Relaxed structures from a DFT study of interstitial Si at the 90° Shockley partial in Si (Fd-3m)

They can include metastable forms and reference structures, such as a clean host or a free molecule. Learned potentials proposed many of the starting structures, and made any amorphous part.

The defect in the dipole's cell (Si577, charge +1, net moment 1 μB), relaxed in r2SCAN:
577
Lattice="18.8602 -18.9094 0.0129 21.0645 18.9094 -0.0214 0 0 15.3992" pbc="T T T"
Si 19.649 -16.151 0.018
Si 21.836 -15.349 0.018
Si 21.742 -12.992 0.01
Si 17.298 -12.205 0.008
Si 23.926 -12.163 0.007
Si 17.262 -9.84 0.006
Si 19.488 -9.056 0.005
Si 19.513 -6.696 0.005
Si 8.261 -5.887 0.006
Si 15.068 -5.899 0.001
Si 21.74 -5.907 0.002
Si 34.825 -3.638 0.042
Si 15.163 -3.532 0.001
Si 21.833 -3.549 0.001
Si 3.689 -2.76 0.019
Si 17.436 -2.758 0.003
Si 17.73 -0.408 0.012
Si 24.363 -0.409 0.038
Si 36.739 -0.412 0.009
Si 1.106 0.397 0.035
Si 19.968 0.397 0.003
Si 26.643 0.357 0.037
Si 34.524 0.362 0.002
Si 20.253 2.746 0.008
Si 27 2.707 0.035
Si 7.343 2.79 0
Si 13.741 2.894 0.014
Si 29.319 3.447 0.023
Si 22.502 3.543 0.012
Si 15.949 3.606 0.005
Si 29.357 5.839 0.015
Si 16.014 5.941 0.002
Si 22.615 5.901 0.004
Si 31.61 6.643 -0.007
Si 18.225 6.709 0
Si 24.86 6.675 0.012
Si 24.893 9.042 0.002
Si 18.251 9.053 0
Si 13.849 9.826 0.007
Si 20.458 9.847 -0.004
Si 27.129 9.823 0.007
Si 13.832 12.161 0.014
Si 20.428 12.202 -0.005
Si 27.106 12.199 -0.003
Si 16.028 12.937 0.013
Si 22.637 12.992 -0.006
Si 22.547 15.35 -0.005
Si 18.119 16.133 0.005
Si 3.366 -0.4 0.083
Si 7.633 0.427 0.072
Si 13.342 0.613 0.263
Si 11.131 0.617 1.257
Si 31.398 0.411 1.556
Si 11.719 -3.429 1.804
Si 10.575 2.869 1.758
Si 16.331 -16.14 1.935
Si 18.532 -15.345 1.941
Si 18.425 -12.99 1.934
Si 25.029 -12.956 1.919
Si 13.956 -12.202 1.932
Si 20.631 -12.206 1.933
Si 20.587 -9.855 1.929
Si 13.919 -9.828 1.923
Si 27.19 -9.81 1.897
Si 22.793 -9.067 1.929
Si 29.409 -9.079 1.912
Si 9.433 -9.048 1.935
Si 16.153 -9.043 1.935
Si 29.4 -6.753 1.912
Si 16.173 -6.674 1.938
Si 22.803 -6.726 1.927
Si 9.436 -6.642 1.925
Si 25.012 -5.971 1.914
Si 18.417 -5.903 1.934
Si 31.584 -5.948 1.947
Si 11.687 -5.829 1.865
Si 25.045 -3.641 1.914
Si 31.564 -3.597 1.937
Si 4.84 -3.536 1.948
Si 18.512 -3.543 1.939
Si 27.25 -2.948 1.918
Si 20.76 -2.754 1.932
Si 14.054 -2.705 1.907
Si 20.996 -0.401 1.944
Si 23.244 0.4 1.93
Si 37.766 0.416 1.933
Si 23.596 2.743 1.938
Si 30.661 2.679 1.862
Si 4.082 2.762 1.934
Si 16.962 2.751 1.932
Si 19.187 3.544 1.933
Si 32.89 3.523 1.909
Si 6.232 3.611 1.903
Si 12.709 3.731 1.917
Si 19.295 5.899 1.926
Si 25.981 5.873 1.936
Si 32.796 5.893 1.911
Si 12.733 6.038 1.922
Si 28.248 6.621 1.949
Si 14.947 6.74 1.925
Si 21.519 6.696 1.926
Si 8.346 6.774 1.856
Si 28.269 9.024 1.932
Si 14.954 9.069 1.927
Si 21.557 9.055 1.923
Si 17.158 9.836 1.927
Si 23.782 9.844 1.923
Si 17.132 12.174 1.931
Si 23.76 12.209 1.922
Si 19.319 12.988 1.921
Si 25.983 13.007 1.921
Si 19.233 15.34 1.922
Si 21.416 16.144 1.92
Si 21.122 18.506 1.934
Si 33.728 -2.792 1.951
Si 7.062 -2.707 1.955
Si 27.509 -0.645 1.986
Si 14.522 -0.376 2.008
Si 33.548 -0.428 1.968
Si 4.49 0.416 2.005
Si 16.739 0.398 1.961
Si 25.888 3.501 1.952
Si 6.8 -0.34 2.109
Si 29.718 -0.55 2.743
Si 11.23 -0.343 3.462
Si 9.468 3.687 3.693
Si 26.087 -9.078 3.833
Si 12.781 -9.033 3.843
Si 26.078 -6.753 3.845
Si 12.792 -6.634 3.822
Si 28.298 -6.056 3.848
Si 10.659 -2.651 3.752
Si 13.68 2.782 3.823
Si 29.413 3.273 3.849
Si 36.272 3.572 3.849
Si 29.396 5.733 3.845
Si 15.992 5.901 3.845
Si 22.621 5.908 3.849
Si 9.451 6.013 3.759
Si 31.625 6.63 3.841
Si 18.206 6.683 3.849
Si 24.868 6.69 3.847
Si 11.643 6.78 3.842
Si 18.242 9.031 3.845
Si 11.64 9.101 3.842
Si 24.91 9.063 3.844
Si 13.85 9.847 3.842
Si 20.447 9.837 3.846
Si 27.151 9.86 3.841
Si 13.834 12.183 3.842
Si 20.422 12.192 3.844
Si 27.149 12.252 3.841
Si 16.026 12.971 3.844
Si 22.627 12.986 3.844
Si 22.533 15.343 3.845
Si 18.134 16.149 3.846
Si 19.652 -16.145 3.872
Si 21.838 -15.343 3.871
Si 15.099 -12.979 3.861
Si 21.736 -12.994 3.861
Si 17.316 -12.197 3.864
Si 23.928 -12.198 3.855
Si 10.55 -9.874 3.856
Si 23.886 -9.857 3.852
Si 17.273 -9.836 3.858
Si 19.495 -9.058 3.857
Si 19.516 -6.701 3.856
Si 15.054 -5.873 3.862
Si 21.738 -5.914 3.855
Si 8.325 -5.806 3.859
Si 28.261 -3.753 3.852
Si 21.828 -3.559 3.856
Si 34.831 -3.592 3.856
Si 15.122 -3.496 3.87
Si 8.313 -3.391 3.853
Si 3.666 -2.764 3.864
Si 24.052 -2.78 3.851
Si 30.37 -2.814 3.853
Si 17.413 -2.747 3.868
Si 3.35 -0.403 3.878
Si 17.696 -0.397 3.931
Si 24.265 -0.425 3.854
Si 36.751 -0.395 3.868
Si 26.498 0.315 3.852
Si 1.122 0.408 3.866
Si 13.426 0.424 3.901
Si 19.955 0.397 3.894
Si 34.541 0.439 3.859
Si 27.022 2.639 3.851
Si 20.256 2.746 3.86
Si 34.062 2.769 3.85
Si 7.295 2.894 3.857
Si 15.897 3.55 3.85
Si 22.503 3.546 3.855
Si 7.703 0.604 4.127
Si 29.712 -0.547 4.973
Si 9.907 0.608 5.125
Si 10.445 2.853 5.625
Si 11.708 -3.438 5.738
Si 27.501 -0.645 5.725
Si 33.539 -0.429 5.742
Si 12.657 3.588 5.75
Si 28.248 6.62 5.741
Si 8.358 6.749 5.71
Si 16.333 -16.143 5.807
Si 18.534 -15.348 5.805
Si 18.427 -12.992 5.795
Si 25.024 -12.945 5.795
Si 13.954 -12.202 5.784
Si 20.632 -12.208 5.791
Si 20.587 -9.855 5.787
Si 13.919 -9.828 5.769
Si 27.195 -9.827 5.754
Si 9.431 -9.053 5.779
Si 22.793 -9.069 5.779
Si 29.403 -9.066 5.781
Si 16.154 -9.048 5.782
Si 9.434 -6.651 5.78
Si 16.178 -6.682 5.778
Si 22.802 -6.727 5.783
Si 29.397 -6.744 5.788
Si 25.01 -5.966 5.776
Si 18.422 -5.909 5.782
Si 31.582 -5.944 5.759
Si 11.681 -5.836 5.761
Si 18.521 -3.551 5.783
Si 25.043 -3.637 5.789
Si 31.562 -3.594 5.772
Si 4.824 -3.548 5.78
Si 27.25 -2.95 5.788
Si 20.769 -2.757 5.786
Si 33.726 -2.791 5.759
Si 7.032 -2.709 5.771
Si 14.014 -2.699 5.819
Si 21.037 -0.406 5.801
Si 4.319 0.407 5.837
Si 23.27 0.399 5.791
Si 37.795 0.417 5.793
Si 16.944 2.745 5.78
Si 23.601 2.745 5.77
Si 30.659 2.679 5.839
Si 4.079 2.771 5.788
Si 19.176 3.537 5.778
Si 25.891 3.502 5.751
Si 32.888 3.523 5.788
Si 6.236 3.629 5.802
Si 12.702 5.934 5.753
Si 19.291 5.894 5.773
Si 25.982 5.874 5.759
Si 32.794 5.893 5.773
Si 14.914 6.699 5.761
Si 21.515 6.691 5.771
Si 14.937 9.04 5.756
Si 28.268 9.022 5.751
Si 21.555 9.051 5.769
Si 17.145 9.82 5.762
Si 23.778 9.839 5.766
Si 17.127 12.164 5.755
Si 23.754 12.202 5.766
Si 19.316 12.984 5.767
Si 25.974 12.998 5.761
Si 19.236 15.339 5.767
Si 21.422 16.145 5.773
Si 21.167 18.513 5.792
Si 6.529 -0.374 5.889
Si 14.254 -0.337 5.949
Si 16.573 0.405 5.854
Si 31.393 0.411 6.159
Si 9.815 -0.375 7.309
Si 10.408 -2.684 7.595
Si 9.466 3.677 7.585
Si 9.443 6 7.637
Si 19.649 -16.151 7.736
Si 21.836 -15.349 7.729
Si 15.076 -12.999 7.718
Si 21.742 -12.992 7.718
Si 17.297 -12.205 7.72
Si 23.926 -12.163 7.713
Si 10.549 -9.866 7.71
Si 17.262 -9.84 7.714
Si 23.899 -9.822 7.707
Si 12.786 -9.055 7.696
Si 19.487 -9.056 7.712
Si 26.107 -9.042 7.682
Si 12.813 -6.67 7.673
Si 19.513 -6.696 7.713
Si 26.125 -6.703 7.698
Si 8.261 -5.887 7.704
Si 15.068 -5.899 7.706
Si 21.74 -5.908 7.711
Si 28.341 -5.943 7.715
Si 28.393 -3.601 7.723
Si 34.825 -3.639 7.668
Si 8.187 -3.513 7.697
Si 15.163 -3.532 7.706
Si 21.834 -3.549 7.718
Si 3.688 -2.759 7.724
Si 17.436 -2.758 7.709
Si 24.064 -2.759 7.715
Si 17.73 -0.408 7.719
Si 24.363 -0.409 7.691
Si 36.74 -0.412 7.704
Si 19.968 0.397 7.711
Si 26.643 0.357 7.68
Si 34.524 0.361 7.702
Si 20.253 2.746 7.701
Si 26.999 2.706 7.67
Si 34.026 2.702 7.725
Si 7.342 2.79 7.701
Si 13.741 2.894 7.711
Si 29.318 3.447 7.678
Si 22.502 3.543 7.693
Si 36.236 3.546 7.716
Si 15.949 3.606 7.7
Si 29.357 5.839 7.676
Si 16.014 5.941 7.689
Si 22.615 5.901 7.693
Si 31.609 6.643 7.692
Si 11.646 6.744 7.675
Si 18.224 6.708 7.695
Si 24.86 6.674 7.683
Si 24.893 9.042 7.687
Si 11.642 9.068 7.68
Si 18.25 9.053 7.689
Si 13.849 9.827 7.671
Si 20.457 9.847 7.694
Si 27.129 9.822 7.676
Si 13.832 12.162 7.665
Si 20.428 12.202 7.694
Si 27.106 12.199 7.682
Si 16.028 12.937 7.671
Si 22.636 12.992 7.695
Si 22.546 15.35 7.7
Si 18.119 16.134 7.682
Si 30.609 -2.856 7.77
Si 3.365 -0.4 7.808
Si 1.105 0.398 7.782
Si 7.634 0.427 7.776
Si 13.344 0.612 7.963
Si 31.211 -0.622 8.235
Si 11.133 0.615 8.955
Si 33.311 -0.637 9.447
Si 11.718 -3.426 9.504
Si 10.577 2.866 9.457
Si 18.418 -12.997 9.644
Si 25.028 -12.96 9.622
Si 13.895 -12.262 9.638
Si 20.628 -12.202 9.639
Si 13.891 -9.869 9.629
Si 20.596 -9.846 9.634
Si 27.186 -9.821 9.603
Si 16.131 -9.068 9.639
Si 29.399 -9.095 9.62
Si 9.43 -9.042 9.634
Si 22.806 -9.043 9.633
Si 29.398 -6.774 9.628
Si 16.163 -6.691 9.642
Si 22.834 -6.692 9.633
Si 9.436 -6.639 9.625
Si 31.612 -6.083 9.639
Si 18.409 -5.911 9.639
Si 25.051 -5.906 9.623
Si 11.686 -5.826 9.566
Si 31.628 -3.785 9.648
Si 25.142 -3.555 9.631
Si 4.839 -3.544 9.648
Si 18.509 -3.547 9.646
Si 33.772 -2.924 9.614
Si 20.759 -2.753 9.641
Si 27.363 -2.78 9.643
Si 14.053 -2.702 9.608
Si 21.02 -0.4 9.643
Si 27.608 -0.432 9.646
Si 23.281 0.4 9.619
Si 23.592 2.749 9.616
Si 4.086 2.758 9.639
Si 16.965 2.758 9.631
Si 32.726 3.379 9.625
Si 19.193 3.548 9.632
Si 25.872 3.519 9.6
Si 6.234 3.607 9.607
Si 12.71 3.728 9.616
Si 32.72 5.796 9.616
Si 19.296 5.903 9.624
Si 25.971 5.889 9.609
Si 12.735 6.034 9.619
Si 14.949 6.737 9.611
Si 21.523 6.693 9.623
Si 28.227 6.667 9.601
Si 8.344 6.766 9.559
Si 14.956 9.064 9.601
Si 21.557 9.053 9.621
Si 28.258 9.051 9.606
Si 17.157 9.836 9.613
Si 23.784 9.836 9.618
Si 17.127 12.174 9.608
Si 23.76 12.202 9.62
Si 19.313 12.986 9.617
Si 25.984 12.997 9.616
Si 19.216 15.337 9.614
Si 21.401 16.14 9.62
Si 16.311 -16.164 9.662
Si 18.516 -15.355 9.656
Si 7.06 -2.71 9.656
Si 14.525 -0.373 9.709
Si 4.497 0.412 9.718
Si 16.741 0.403 9.665
Si 29.813 0.387 9.713
Si 37.666 0.382 9.686
Si 30.368 2.691 9.652
Si 21.06 18.496 9.663
Si 6.804 -0.343 9.813
Si 11.232 -0.343 11.161
Si 9.47 3.679 11.393
Si 12.772 -9.037 11.543
Si 26.103 -9.046 11.533
Si 26.12 -6.708 11.545
Si 12.79 -6.636 11.522
Si 28.333 -5.967 11.548
Si 10.658 -2.65 11.452
Si 33.923 2.64 11.549
Si 13.684 2.784 11.523
Si 29.238 3.528 11.549
Si 36.167 3.488 11.548
Si 15.899 3.559 11.55
Si 15.991 5.912 11.544
Si 22.625 5.905 11.549
Si 29.326 5.89 11.545
Si 9.451 6.002 11.458
Si 31.596 6.631 11.541
Si 18.207 6.69 11.548
Si 24.872 6.682 11.547
Si 11.643 6.764 11.541
Si 18.236 9.041 11.545
Si 11.64 9.081 11.541
Si 24.91 9.057 11.544
Si 13.865 9.782 11.541
Si 20.446 9.835 11.546
Si 27.149 9.857 11.541
Si 13.861 12.093 11.542
Si 20.415 12.19 11.544
Si 27.148 12.248 11.54
Si 16.034 12.921 11.544
Si 22.623 12.978 11.543
Si 22.521 15.334 11.544
Si 18.121 16.14 11.545
Si 19.658 -16.15 11.572
Si 21.842 -15.34 11.571
Si 15.042 -13.047 11.56
Si 21.743 -12.988 11.561
Si 17.271 -12.234 11.564
Si 23.935 -12.185 11.555
Si 10.547 -9.874 11.556
Si 17.254 -9.865 11.558
Si 23.903 -9.837 11.552
Si 19.482 -9.068 11.557
Si 19.518 -6.706 11.556
Si 15.049 -5.874 11.562
Si 21.744 -5.904 11.555
Si 8.323 -5.807 11.559
Si 34.851 -3.656 11.557
Si 28.395 -3.631 11.552
Si 15.119 -3.496 11.569
Si 21.851 -3.548 11.556
Si 8.313 -3.392 11.552
Si 30.606 -2.906 11.554
Si 3.658 -2.775 11.564
Si 17.409 -2.744 11.568
Si 24.082 -2.746 11.551
Si 30.76 -0.581 11.558
Si 3.339 -0.413 11.577
Si 17.707 -0.394 11.63
Si 24.325 -0.394 11.554
Si 36.491 -0.438 11.567
Si 34.08 0.252 11.558
Si 1.105 0.399 11.566
Si 13.427 0.426 11.6
Si 19.975 0.398 11.594
Si 26.557 0.408 11.552
Si 20.265 2.749 11.559
Si 26.945 2.747 11.551
Si 7.299 2.888 11.557
Si 22.517 3.543 11.555
Si 7.713 0.6 11.826
Si 9.913 0.607 12.827
Si 10.449 2.852 13.326
Si 27.191 -9.839 13.448
Si 11.707 -3.436 13.436
Si 29.807 0.386 13.4
Si 37.693 0.383 13.439
Si 30.367 2.69 13.448
Si 8.356 6.74 13.406
Si 16.313 -16.165 13.479
Si 18.518 -15.359 13.489
Si 18.421 -13 13.485
Si 25.024 -12.95 13.491
Si 13.894 -12.262 13.478
Si 20.63 -12.204 13.484
Si 13.891 -9.869 13.464
Si 20.596 -9.846 13.481
Si 16.132 -9.073 13.477
Si 29.394 -9.082 13.472
Si 9.428 -9.048 13.48
Si 22.806 -9.045 13.474
Si 29.394 -6.765 13.472
Si 16.168 -6.699 13.474
Si 22.833 -6.693 13.477
Si 9.433 -6.647 13.48
Si 31.61 -6.081 13.467
Si 18.413 -5.917 13.476
Si 25.049 -5.902 13.467
Si 11.679 -5.833 13.459
Si 31.627 -3.783 13.461
Si 4.823 -3.557 13.479
Si 18.518 -3.555 13.476
Si 25.139 -3.551 13.472
Si 33.769 -2.923 13.496
Si 20.767 -2.755 13.476
Si 27.362 -2.782 13.463
Si 7.031 -2.713 13.469
Si 14.012 -2.696 13.517
Si 21.061 -0.406 13.502
Si 27.6 -0.432 13.464
Si 4.328 0.404 13.522
Si 16.575 0.41 13.549
Si 23.307 0.4 13.502
Si 4.084 2.768 13.482
Si 16.947 2.752 13.48
Si 23.598 2.75 13.491
Si 32.725 3.38 13.471
Si 19.182 3.54 13.478
Si 25.875 3.521 13.503
Si 6.238 3.626 13.498
Si 12.66 3.585 13.451
Si 32.719 5.797 13.467
Si 12.704 5.93 13.455
Si 19.292 5.898 13.474
Si 25.972 5.89 13.486
Si 14.917 6.695 13.475
Si 21.52 6.688 13.474
Si 28.227 6.666 13.489
Si 14.94 9.034 13.481
Si 21.555 9.048 13.47
Si 28.257 9.05 13.476
Si 17.145 9.819 13.475
Si 23.781 9.831 13.47
Si 17.123 12.163 13.478
Si 23.753 12.195 13.466
Si 19.311 12.982 13.471
Si 25.975 12.988 13.465
Si 19.219 15.336 13.474
Si 21.408 16.14 13.473
Si 21.106 18.502 13.462
Si 6.534 -0.378 13.582
Si 14.255 -0.334 13.647
Si 33.302 -0.637 13.663
Si 31.206 -0.622 14.879
Si 9.816 -0.375 15.01
Si 30.607 -2.858 15.34
Si 10.409 -2.684 15.295
Si 9.466 3.677 15.284
Si 9.443 6 15.335
Si 15.076 -12.999 15.4
Si 10.55 -9.865 15.404
Si 23.899 -9.822 15.401
Si 12.786 -9.055 15.39
Si 26.107 -9.042 15.371
Si 12.813 -6.669 15.368
Si 26.125 -6.703 15.383
Si 28.34 -5.944 15.388
Si 28.392 -3.602 15.384
Si 8.187 -3.513 15.397
Si 24.063 -2.758 15.393
Si 34.026 2.703 15.371
Si 36.236 3.546 15.378
Si 11.646 6.744 15.374
Si 11.642 9.068 15.376
